Relaxed structures: AgVF6

Films of AgVF6 with (100) faces were cut to different thicknesses. Each has the bulk's composition, and bare surfaces. Indices refer to the conventional cell of the ordered crystal (C2/m). The in-plane lattice was held at the bulk's, and all atoms relaxed.

The (100) surface of AgVF6 (C2/m), 3.9 Å film, relaxed in PBEsol:
8
Lattice="5.8579 0 0 0 5.5459 0 0 0 16.3221" pbc="T T F"
F 0 0.599 6.5
F 1.281 4.374 7.756
F 4.577 4.374 7.756
V 0 0.041 8.161
Ag 2.929 2.814 8.161
F 1.281 1.254 8.566
F 4.577 1.254 8.566
F 0 5.029 9.822

The (100) surface of AgVF6 (C2/m), 7.8 Å film, relaxed in PBEsol:
16
Lattice="5.8579 0 0 0 5.5459 0 0 0 20.2393" pbc="T T F"
F 0 0.593 6.31
F 1.271 4.343 7.565
F 4.587 4.343 7.565
V 0 0.01 7.945
F 1.274 1.191 8.417
F 4.584 1.191 8.417
Ag 2.929 2.872 8.351
F 0 4.938 9.654
F 2.929 3.504 10.586
F 1.655 1.705 11.822
F 4.203 1.705 11.822
Ag 0 0.024 11.888
V 2.929 2.887 12.294
F 1.658 4.099 12.675
F 4.2 4.099 12.675
F 2.929 2.303 13.929

The (100) surface of AgVF6 (C2/m), 11.8 Å film, relaxed in PBEsol:
24
Lattice="5.8579 0 0 0 5.5459 0 0 0 24.1564" pbc="T T F"
F 0 0.502 6.418
F 1.26 4.267 7.695
F 4.598 4.267 7.695
V 0 5.494 8.067
Ag 2.929 2.765 8.305
F 1.283 1.135 8.488
F 4.574 1.135 8.488
F 0 4.95 9.794
F 2.929 3.655 10.476
F 1.662 1.719 11.516
F 4.196 1.719 11.516
Ag 0 0.082 12.078
V 2.929 2.855 12.078
F 1.662 3.991 12.64
F 4.196 3.991 12.64
F 2.929 2.055 13.68
F 0 0.76 14.363
F 1.283 4.575 15.669
F 4.574 4.575 15.669
Ag 2.929 2.945 15.852
V 0 0.216 16.089
F 1.26 1.443 16.461
F 4.598 1.443 16.461
F 0 5.208 17.739
